Relaxed point defects in Sm4InSe2 (Cmcm)

Each is one defect in a periodic cell, named by the atoms that it adds and removes. Nearby atoms may have rearranged, and its site needn't be the most stable one. Unless it was free, the lattice is the bulk crystal's, which may come from another functional.

One Se vacancy (In10Se19Sm40, net moment 7.3 μB), relaxed in r2SCAN+rVV10:
69
Lattice="-10.2994 -6.8586 0 0 -13.7172 0 -20.5989 -13.7172 14.0723" pbc="T T T"
Sm -10.299 -20.52 0.031
Sm -4.11 -13.71 0.003
Sm -6.189 -6.851 0.003
Sm -8.288 -13.764 0.068
Sm -2.011 -6.906 0.068
Se -6.155 -15.583 0.834
Se -8.257 -8.72 0.833
Se -4.144 -8.725 0.834
Se -2.043 -1.861 0.833
Sm -12.307 -17.365 1.669
Sm -8.292 -17.365 1.669
Sm -10.299 -10.595 1.702
Sm -6.199 -10.579 1.698
Sm -4.101 -3.721 1.698
In -14.396 -19.128 3.449
Sm -10.299 -14.693 3.391
In -6.203 -5.411 3.449
Sm -12.348 -21.495 3.523
In -10.299 -19.135 3.465
Sm -14.431 -14.619 3.508
Sm -6.168 -14.619 3.508
In -12.332 -12.309 3.534
In -8.266 -12.309 3.534
Sm -8.251 -7.778 3.523
Sm -16.485 -17.453 5.321
Sm -12.363 -17.445 5.304
Sm -8.236 -17.445 5.304
Sm -14.413 -10.595 5.321
Sm -10.299 -10.57 5.339
Se -10.299 -15.591 6.147
Se -16.474 -22.458 6.184
Se -18.535 -15.59 6.204
Se -14.424 -15.6 6.184
Se -12.364 -8.731 6.204
Sm -18.542 -20.587 7.004
Sm -14.42 -20.586 7.048
Sm -16.478 -13.727 7.048
Sm -12.356 -13.729 7.004
Sm -20.599 -13.724 7.057
Se -18.535 -25.551 7.86
Se -20.599 -18.734 7.88
Se -16.49 -18.719 7.873
Se -12.363 -18.692 7.86
Se -14.409 -11.86 7.873
Sm -20.599 -23.705 8.734
Sm -16.458 -23.717 8.735
Sm -22.648 -16.871 8.742
Sm -18.55 -16.871 8.742
Sm -14.441 -16.859 8.735
In -20.599 -15.122 10.544
In -24.688 -28.858 10.554
Sm -22.648 -26.48 10.554
In -22.672 -22.054 10.554
In -18.526 -22.054 10.554
Sm -24.712 -19.688 10.555
Sm -20.599 -19.718 10.565
Sm -16.485 -19.688 10.555
In -16.51 -15.14 10.554
Sm -18.55 -12.763 10.554
Sm -26.746 -30.591 12.38
Sm -24.751 -23.733 12.38
Sm -22.638 -16.87 12.371
Sm -18.559 -16.87 12.371
Sm -20.599 -23.61 12.527
Se -28.831 -32.412 13.229
Se -26.822 -25.605 13.244
Se -22.667 -25.553 13.229
Se -24.675 -18.746 13.244
Se -20.599 -18.738 13.235
